Relaxed point defects in NbNaSSe (P-6m2)

Each is one defect in a periodic cell, named by the atoms that it adds and removes. Nearby atoms may have rearranged, and its site needn't be the most stable one. Unless it was free, the lattice is the bulk crystal's, which may come from another functional.

S in place of one Nb atom (Na18Nb17S19Se18, charge -3), relaxed in r2SCAN:
72
Lattice="10.4761 0 0 5.238 9.0725 0 0 0 14.4383" pbc="T T T"
S 0.771 0.458 0.007
Nb 5.29 1.045 0.001
Nb 5.368 7.015 0.116
Nb 8.794 7.002 0.083
S 7.039 2.022 1.523
S 10.434 2.105 1.468
S 8.781 4.968 1.541
S 12.234 5.054 1.517
S 10.548 8.096 1.547
S 13.987 8.122 1.547
S 3.563 2.048 1.567
S 5.259 4.99 1.59
S 7.148 7.657 1.88
Na 3.506 0.052 3.337
Na 1.801 3.009 3.313
Na 5.376 9.058 3.287
Na 7.017 0.016 3.419
Na 5.251 2.973 3.402
Na 8.751 2.984 3.436
Na 3.511 6.075 3.37
Na 10.455 6.075 3.374
Na 7.003 5.809 3.593
Se 1.755 1.015 5.542
Se 8.751 1.002 5.544
Se 3.49 4.033 5.529
Se 10.487 4.034 5.531
Se 5.24 7.076 5.535
Se 12.227 7.061 5.536
Se 5.248 1 5.551
Se 6.987 3.984 5.579
Se 8.75 7.065 5.554
Nb 3.49 2.011 7.216
Nb 6.986 1.985 7.232
Nb 10.479 2.014 7.219
Nb 8.733 5.039 7.215
Nb 12.219 5.041 7.205
Nb 5.213 5.052 7.2
Nb 6.984 8.061 7.214
Nb 10.477 8.059 7.226
Nb 13.966 8.061 7.217
Se 1.758 1.009 8.889
Se 5.238 1.005 8.903
Se 8.75 0.998 8.898
Se 3.489 4.044 8.88
Se 10.493 4.044 8.878
Se 6.945 4.057 8.854
Se 5.243 7.076 8.888
Se 8.739 7.064 8.9
Se 12.229 7.057 8.896
Na 8.534 3.157 10.837
Na 5.204 3.066 11.018
Na 3.523 6.07 11.018
Na 6.966 6.082 10.996
Na 7.014 0.009 11.061
Na 3.495 0.063 11.132
Na 1.794 3.017 11.094
Na 10.485 6.026 11.061
Na 0.071 0.121 11.163
S 10.203 2.364 12.553
S 6.947 2.061 12.842
S 3.554 2.073 12.862
S 5.27 5.088 12.915
S 8.696 5.117 12.897
S 12.282 5.092 12.888
S 10.492 8.072 12.918
S 14.028 8.054 12.888
S 7.047 7.968 12.955
Nb 8.749 1.143 14.317
Nb 10.46 4.118 14.349
Nb 6.995 4.039 14.437
Nb 3.546 4.067 14.433
Nb 12.26 7.082 14.436

S in place of one Nb atom (Na18Nb17S19Se18, charge -5), loosely relaxed in r2SCAN:
72
Lattice="10.4761 0 0 5.238 9.0725 0 0 0 14.4383" pbc="T T T"
Nb 8.929 1.185 0.01
S 1.003 1.455 0.024
Nb 10.452 3.699 0.018
Nb 7.013 4.033 -0.001
Nb 12.33 7.011 0
S 7.006 1.998 1.515
S 12.29 4.929 1.506
S 8.801 5.03 1.504
S 7.084 7.934 1.53
S 14.115 8.044 1.498
S 3.678 2.033 1.56
S 5.342 4.987 1.617
S 10.605 8.015 1.555
S 9.967 2.244 2.101
Na 1.77 2.881 3.234
Na 0.135 -0.001 3.281
Na 7.122 0.016 3.343
Na 3.513 6.029 3.349
Na 10.538 5.968 3.343
Na 8.777 9.057 3.279
Na 5.229 3.006 3.445
Na 7.02 6.085 3.408
Na 8.399 3.259 3.69
Se 1.728 1.018 5.532
Se 5.216 1.008 5.53
Se 8.706 1.025 5.54
Se 3.427 4.045 5.527
Se 10.456 4.05 5.535
Se 5.197 7.102 5.517
Se 8.721 7.071 5.536
Se 12.194 7.074 5.521
Se 6.859 4.107 5.604
Nb 3.453 2.011 7.215
Nb 6.937 2.021 7.216
Nb 10.445 2.032 7.213
Nb 5.121 5.127 7.22
Nb 8.701 5.053 7.218
Nb 12.167 5.058 7.218
Nb 6.944 8.075 7.214
Nb 10.452 8.074 7.215
Nb 13.936 8.075 7.217
Se 6.868 4.097 8.833
Se 1.727 1.02 8.894
Se 5.215 1.011 8.897
Se 8.704 1.028 8.892
Se 3.432 4.041 8.906
Se 10.454 4.047 8.894
Se 5.199 7.113 8.92
Se 8.721 7.078 8.896
Se 12.195 7.077 8.914
Na 8.427 3.219 10.763
Na 5.25 3.007 10.988
Na 7.022 6.038 10.99
Na 7.114 0.002 11.091
Na 3.509 6.02 11.09
Na 10.531 5.957 11.088
Na 1.776 2.891 11.177
Na 5.377 9.061 11.151
Na 8.773 9.057 11.157
S 10.01 2.224 12.379
S 5.343 4.982 12.82
S 7.088 7.873 12.848
S 3.685 2.042 12.854
S 7.027 1.994 12.917
S 12.28 4.921 12.939
S 8.814 5.012 12.942
S 10.605 8.001 12.878
S 14.116 8.039 12.932
Nb 5.332 0.948 14.43
Nb 3.715 4.03 14.434
Nb 5.392 6.886 14.434
Nb 8.868 7.033 14.435

S in place of one Nb atom (Na18Nb17S19Se18, charge -2, atomic moments summing to 0.8 μB), relaxed in r2SCAN:
72
Lattice="10.4761 0 0 5.238 9.0725 0 0 0 14.4383" pbc="T T T"
S 0.777 0.461 0.01
Nb 3.559 4.054 0
Nb 5.36 7.023 0.122
Nb 8.785 6.982 0.083
S 7.045 2.022 1.513
S 3.578 2.054 1.547
S 10.43 2.108 1.455
S 8.775 4.961 1.548
S 12.238 5.044 1.508
S 10.54 8.1 1.541
S 13.983 8.123 1.541
S 5.264 4.996 1.587
S 7.151 7.654 1.872
Na 1.805 3.008 3.334
Na 5.371 9.053 3.309
Na 7.017 0.014 3.434
Na 3.507 0.051 3.364
Na 5.253 2.977 3.425
Na 10.466 6.076 3.394
Na 13.982 6.076 3.392
Na 8.752 2.979 3.457
Na 7.002 5.826 3.614
Se 1.754 1.018 5.542
Se 8.75 1.001 5.545
Se 3.49 4.034 5.527
Se 10.486 4.035 5.529
Se 5.239 7.077 5.536
Se 12.224 7.063 5.538
Se 5.248 1 5.554
Se 6.987 3.983 5.578
Se 8.75 7.065 5.554
Nb 3.491 2.014 7.216
Nb 6.984 1.983 7.234
Nb 10.476 2.015 7.219
Nb 8.733 5.04 7.216
Nb 12.218 5.039 7.204
Nb 5.213 5.055 7.198
Nb 6.987 8.064 7.213
Nb 10.475 8.058 7.229
Nb 13.966 8.061 7.216
Se 1.758 1.011 8.89
Se 5.238 1.006 8.906
Se 8.748 0.997 8.897
Se 3.49 4.046 8.879
Se 10.494 4.045 8.878
Se 6.943 4.058 8.854
Se 5.242 7.077 8.887
Se 8.737 7.064 8.902
Se 12.229 7.055 8.894
Na 8.548 3.146 10.814
Na 5.204 3.064 11.007
Na 10.492 6.029 11.039
Na 3.522 6.073 11.001
Na 6.958 6.085 10.976
Na 12.252 9.071 11.042
Na 3.5 0.062 11.106
Na 10.533 0.121 11.132
Na 1.796 3.015 11.069
S 10.203 2.363 12.558
S 6.957 2.063 12.844
S 3.566 2.079 12.887
S 5.272 5.093 12.925
S 8.688 5.111 12.884
S 12.285 5.082 12.892
S 10.484 8.079 12.928
S 14.026 8.052 12.894
S 7.043 7.967 12.972
Nb 8.753 1.134 14.312
Nb 10.446 4.12 14.348
Nb 5.287 1.065 14.434
Nb 6.998 4.04 14.436
Nb 12.257 7.08 14.435

S in place of one Nb atom (Na18Nb17S19Se18, charge -4, atomic moments summing to 0.7 μB), loosely relaxed in r2SCAN:
72
Lattice="10.4761 0 0 5.238 9.0725 0 0 0 14.4383" pbc="T T T"
Nb 8.886 1.178 0.006
Nb 10.425 3.779 0.012
Nb 7.005 4.034 0
Nb 12.311 7.023 0.001
S 7.006 2.002 1.527
S 12.267 4.945 1.507
S 8.782 5.034 1.513
S 7.06 7.937 1.538
S 14.099 8.057 1.505
S 3.639 2.037 1.559
S 5.327 4.988 1.615
S 10.583 8.022 1.552
S 10.086 2.224 2.036
Na 1.807 2.93 3.308
Na 5.364 9.058 3.319
Na 8.758 9.063 3.284
Na 7.096 0.001 3.358
Na 5.229 2.997 3.443
Na 3.51 6.033 3.356
Na 10.526 5.981 3.361
Na 7.014 6.078 3.424
Na 8.458 3.202 3.648
Se 1.737 1.016 5.54
Se 5.221 1.006 5.534
Se 8.714 1.018 5.544
Se 3.447 4.048 5.534
Se 10.464 4.045 5.544
Se 5.206 7.089 5.53
Se 8.725 7.07 5.541
Se 12.203 7.071 5.532
Se 6.896 4.087 5.59
Nb 3.465 2.016 7.217
Nb 6.945 2.019 7.216
Nb 10.456 2.024 7.217
Nb 8.707 5.05 7.219
Nb 5.153 5.095 7.219
Nb 12.182 5.052 7.219
Nb 6.955 8.073 7.215
Nb 10.455 8.069 7.217
Nb 13.941 8.073 7.218
Se 6.897 4.082 8.844
Se 1.737 1.018 8.893
Se 5.221 1.009 8.896
Se 8.712 1.022 8.89
Se 3.449 4.045 8.901
Se 10.463 4.046 8.893
Se 5.207 7.097 8.906
Se 8.723 7.075 8.894
Se 12.204 7.074 8.906
Na 8.482 3.181 10.789
Na 5.251 3.005 10.982
Na 7.015 6.035 10.987
Na 7.09 0 11.077
Na 1.81 2.93 11.122
Na 3.507 6.027 11.089
Na 10.524 5.981 11.074
Na 5.362 9.037 11.106
Na 8.756 9.063 11.154
S 10.103 2.2 12.433
S 5.326 4.983 12.825
S 3.659 2.047 12.853
S 7.021 2.001 12.913
S 12.259 4.936 12.939
S 8.796 5.015 12.93
S 7.064 7.886 12.851
S 10.588 8.013 12.883
S 14.098 8.055 12.93
Nb 5.32 0.953 14.432
S 0.926 1.446 14.406
Nb 3.69 4.038 14.436
Nb 5.371 6.888 14.435
Nb 8.846 7.036 14.433

One Na vacancy (Na37Nb38S38Se38, charge -1), relaxed in r2SCAN:
151
Lattice="-12.2221 -9.0725 0 -13.9681 6.0484 0 -6.984 0 -14.4383" pbc="T T T"
Nb -26.198 -5.039 -14.435
Nb -24.447 -2.017 -14.435
Nb -20.954 -2.026 -14.435
Nb -17.462 -2.024 -14.431
Nb -13.966 -2.014 -14.431
Nb -26.186 1.012 -14.435
Nb -15.721 1.009 -14.431
S -22.692 -7.061 -12.905
S -19.206 -7.078 -12.932
S -20.949 -4.052 -12.896
S -17.463 -4.053 -12.895
S -27.956 -4.027 -12.897
S -24.449 -4.033 -12.893
S -13.965 -4.03 -12.893
S -29.689 -1.012 -12.907
S -26.191 -1.005 -12.895
S -22.698 -1.011 -12.895
S -19.211 -1.013 -12.893
S -15.715 -1.008 -12.886
S -12.203 -1.003 -12.895
S -8.71 -0.998 -12.931
S -24.429 2.028 -12.896
S -20.952 2.024 -12.906
S -17.475 2.029 -12.894
S -13.972 2.019 -12.892
S -19.225 5.051 -12.932
Na -17.514 -6.154 -10.974
Na -24.432 -6.06 -10.974
Na -20.892 -6.142 -10.978
Na -13.983 -6.05 -10.977
Na -29.791 -3.025 -10.974
Na -26.212 -3.022 -10.976
Na -22.69 -3.037 -10.974
Na -19.203 -3.041 -10.975
Na -15.724 -3.037 -10.97
Na -12.206 -3.016 -10.975
Na -24.438 0.012 -10.975
Na -20.958 0.021 -10.976
Na -17.473 0.012 -10.974
Na -13.948 -0.001 -10.975
Na -10.358 0 -10.975
Na -15.727 3.032 -10.97
Na -22.643 3.12 -10.975
Na -19.264 3.126 -10.976
Se -17.485 -8.078 -8.864
Se -22.684 -5.054 -8.899
Se -15.728 -5.052 -8.896
Se -19.206 -5.047 -8.886
Se -12.226 -5.04 -8.9
Se -27.956 -2.02 -8.899
Se -24.445 -2.016 -8.905
Se -20.95 -2.012 -8.901
Se -17.463 -2.014 -8.897
Se -13.967 -2.019 -8.898
Se -10.469 -2.012 -8.885
Se -6.984 -1.989 -8.864
Se -22.695 1.027 -8.897
Se -19.211 1.027 -8.896
Se -15.712 1.008 -8.899
Se -12.203 1.002 -8.896
Se -8.707 0.997 -8.864
Se -17.468 4.036 -8.886
Se -13.966 4.03 -8.901
Nb -19.207 -7.057 -7.198
Nb -15.726 -7.062 -7.212
Nb -24.438 -4.034 -7.23
Nb -20.952 -4.028 -7.222
Nb -17.462 -4.029 -7.219
Nb -13.974 -4.036 -7.226
Nb -10.479 -4.032 -7.22
Nb -26.195 -1.011 -7.23
Nb -22.699 -1.001 -7.23
Nb -19.207 -1 -7.226
Nb -15.713 -1.008 -7.225
Nb -12.223 -1.011 -7.219
Nb -8.728 -1.006 -7.198
Nb -5.239 -1.007 -7.198
Nb -20.952 2.029 -7.211
Nb -17.457 2.016 -7.22
Nb -13.961 2.013 -7.227
Nb -10.465 2.011 -7.212
Nb -15.712 5.039 -7.222
Se -12.228 -5.046 -5.553
Se -24.443 -2.014 -5.559
Se -20.954 -2.007 -5.554
Se -17.461 -2.01 -5.55
Se -15.708 1.007 -5.551
Se -13.961 4.03 -5.555
Se -13.967 -8.066 -5.549
Se -22.697 -5.036 -5.548
Se -19.208 -5.027 -5.538
Se -15.717 -5.039 -5.546
Se -13.971 -2.021 -5.55
Se -10.485 -2.023 -5.537
Se -6.983 -2.017 -5.522
Se -22.701 1.008 -5.547
Se -19.204 1.01 -5.545
Se -12.223 1.005 -5.546
Se -8.733 1.009 -5.522
Se -5.238 1.01 -5.523
Se -17.449 4.027 -5.539
Na -13.977 -6.052 -3.471
Na -17.467 -6.041 -3.461
Na -10.475 -6.044 -3.474
Na -26.186 -3.021 -3.485
Na -22.695 -3.021 -3.477
Na -19.205 -3.012 -3.466
Na -15.716 -3.027 -3.469
Na -12.225 -3.034 -3.466
Na -8.727 -3.021 -3.461
Na -20.955 0.005 -3.465
Na -17.455 0.002 -3.467
Na -13.967 -0.008 -3.469
Na -10.486 -0.006 -3.459
Na -6.988 0.002 -3.456
Na -3.494 -0.002 -3.468
Na -19.197 3.021 -3.461
Na -15.707 3.021 -3.471
Na -12.221 3.019 -3.471
Na -8.733 3.026 -3.463
S -12.223 -7.057 -1.569
S -24.444 -4.032 -1.57
S -22.694 -1.004 -1.552
S -13.967 2.006 -1.551
S -15.713 5.04 -1.569
S -15.724 -7.054 -1.55
S -20.953 -4.029 -1.545
S -17.466 -4.03 -1.539
S -13.973 -4.036 -1.544
S -10.473 -4.032 -1.542
S -6.98 -4.027 -1.537
S -19.204 -1.002 -1.54
S -15.714 -1.014 -1.541
S -12.224 -1.017 -1.537
S -8.733 -1.008 -1.532
S -5.241 -1.006 -1.541
S -17.456 2.014 -1.543
S -10.479 2.011 -1.542
S -6.992 2.018 -1.536
Nb -13.965 -8.069 -0.021
Nb -12.223 -5.057 -0.011
Nb -15.719 -5.044 -0.002
Nb -8.729 -5.043 -0.002
Nb -24.449 -2.02 -0.022
Nb -20.954 -2.015 -0.004
Nb -3.479 -2.01 -0.011
Nb -15.712 1.004 -0.002
Nb -12.225 1.004 -0.001
Nb -5.241 1.008 0
Nb -13.968 4.035 -0.023
Nb -10.49 4.037 -0.012
